Relaxed structures: Fd-3m Si(100) on P43212 ZnP2(001)

9 cells of Si(100) on 5 of ZnP2(001), with [011] along [120]; the film is strained by −2.2% and −2.2% in the plane and +2.0% along its normal. The learned potential PET-MAD placed the film on the substrate, for up to three pairs of terminations. DFT then relaxed up to 6 Å on each side of the interface, with the rest of the substrate held and the rest of the film rigid, and the same atoms of each slab alone.

The strained slab of Fd-3m Si(100) alone (H18Si153), relaxed in r2SCAN+rVV10:
171
Lattice="5.0366 10.0732 0 -10.0732 5.0366 0 0 0 38.4" pbc="T T F"
Si -9.233 5.54 7.309
Si -3.316 8.88 7.348
Si -0.05 7.231 7.378
Si -1.358 4.554 7.666
Si -4.689 6.198 7.666
Si -7.947 8.119 7.778
Si -6.865 10.279 8.045
Si -2.359 2.413 8.093
Si -5.792 4.13 8.091
Si -1.35 8.733 8.732
Si 1.896 7.07 8.773
Si -4.614 10.326 8.769
Si 3.942 10.615 8.752
Si -3.009 14.088 8.753
Si 0.463 12.35 8.875
Si 0.356 3.825 9.099
Si -2.987 5.449 9.1
Si -6.291 7.148 9.098
Si 2.917 8.844 10.086
Si -0.461 10.494 10.128
Si -3.809 12.206 10.086
Si -2.116 7.186 10.341
Si -0.432 2.099 10.4
Si -7.2 5.482 10.398
Si 1.197 5.523 10.41
Si -5.437 8.842 10.407
Si -3.801 3.815 10.491
Si 1.242 9.686 11.579
Si -2.13 11.372 11.579
Si -5.482 13.043 11.572
Si -0.477 6.359 11.749
Si -3.765 8.002 11.747
Si -7.16 9.691 11.72
Si -2.1 2.944 11.766
Si -5.522 4.655 11.763
Si -8.85 6.311 11.77
Si -1.288 4.649 13.082
Si -4.646 6.327 13.082
Si -8.003 8.006 13.082
Si 0.391 8.006 13.082
Si -2.967 9.685 13.082
Si -6.324 11.364 13.082
Si 2.07 11.364 13.082
Si -1.288 13.043 13.082
Si -4.646 14.722 13.082
Si 0.391 3.809 14.467
Si -2.967 5.488 14.467
Si -6.324 7.167 14.467
Si 2.07 7.167 14.467
Si -1.288 8.846 14.467
Si -4.646 10.525 14.467
Si 3.749 10.525 14.467
Si 0.391 12.204 14.467
Si -2.967 13.882 14.467
Si -0.448 2.13 15.852
Si -3.806 3.809 15.852
Si -7.164 5.488 15.852
Si 1.231 5.488 15.852
Si -2.127 7.167 15.852
Si -5.485 8.846 15.852
Si 2.909 8.846 15.852
Si -0.448 10.525 15.852
Si -3.806 12.204 15.852
Si -2.127 2.97 17.237
Si -5.485 4.649 17.237
Si -8.843 6.327 17.237
Si -0.448 6.327 17.237
Si -3.806 8.006 17.237
Si -7.164 9.685 17.237
Si 1.231 9.685 17.237
Si -2.127 11.364 17.237
Si -5.485 13.043 17.237
Si -1.288 4.649 18.622
Si -4.646 6.327 18.622
Si -8.003 8.006 18.622
Si 0.391 8.006 18.622
Si -2.967 9.685 18.622
Si -6.324 11.364 18.622
Si 2.07 11.364 18.622
Si -1.288 13.043 18.622
Si -4.646 14.722 18.622
Si 0.391 3.809 20.007
Si -2.967 5.488 20.007
Si -6.324 7.167 20.007
Si 2.07 7.167 20.007
Si -1.288 8.846 20.007
Si -4.646 10.525 20.007
Si 3.749 10.525 20.007
Si 0.391 12.204 20.007
Si -2.967 13.882 20.007
Si -0.448 2.13 21.392
Si -3.806 3.809 21.392
Si -7.164 5.488 21.392
Si 1.231 5.488 21.392
Si -2.127 7.167 21.392
Si -5.485 8.846 21.392
Si 2.909 8.846 21.392
Si -0.448 10.525 21.392
Si -3.806 12.204 21.392
Si -2.127 2.97 22.777
Si -5.485 4.649 22.777
Si -8.843 6.327 22.777
Si -0.448 6.327 22.777
Si -3.806 8.006 22.777
Si -7.164 9.685 22.777
Si 1.231 9.685 22.777
Si -2.127 11.364 22.777
Si -5.485 13.043 22.777
Si -1.288 4.649 24.163
Si -4.646 6.327 24.163
Si -8.003 8.006 24.163
Si 0.391 8.006 24.163
Si -2.967 9.685 24.163
Si -6.324 11.364 24.163
Si 2.07 11.364 24.163
Si -1.288 13.043 24.163
Si -4.646 14.722 24.163
Si 0.39 3.809 25.543
Si -2.968 5.488 25.543
Si -6.326 7.167 25.543
Si 2.069 7.167 25.543
Si -1.289 8.846 25.543
Si -4.647 10.525 25.543
Si 3.748 10.525 25.543
Si 0.39 12.204 25.543
Si -2.968 13.882 25.543
Si -0.425 2.118 26.925
Si -3.782 3.797 26.925
Si -7.14 5.476 26.925
Si 1.254 5.476 26.925
Si -2.104 7.154 26.925
Si -5.461 8.833 26.925
Si 2.933 8.833 26.925
Si -0.425 10.512 26.925
Si -3.782 12.191 26.925
Si -2.099 2.962 28.305
Si -5.456 4.641 28.305
Si -8.814 6.32 28.305
Si -0.42 6.32 28.305
Si -3.777 7.999 28.305
Si -7.135 9.678 28.305
Si 1.259 9.678 28.305
Si -2.099 11.356 28.305
Si -5.456 13.035 28.305
Si -1.557 4.79 29.622
Si -4.914 6.468 29.622
Si -8.272 8.147 29.622
Si 0.122 8.147 29.622
Si -3.235 9.826 29.622
Si -6.593 11.505 29.622
Si 1.801 11.505 29.622
Si -1.557 13.184 29.622
Si -4.914 14.863 29.622
H 0.486 3.773 29.815
H -2.872 5.452 29.815
H -6.23 7.131 29.815
H 2.165 7.131 29.815
H -1.193 8.809 29.815
H -4.551 10.488 29.815
H 3.844 10.488 29.815
H 0.486 12.167 29.815
H -2.872 13.846 29.815
H -1.095 4.549 31.011
H -4.452 6.228 31.011
H -7.81 7.907 31.011
H 0.584 7.907 31.011
H -2.774 9.586 31.011
H -6.131 11.265 31.011
H 2.263 11.265 31.011
H -1.095 12.944 31.011
H -4.452 14.622 31.011
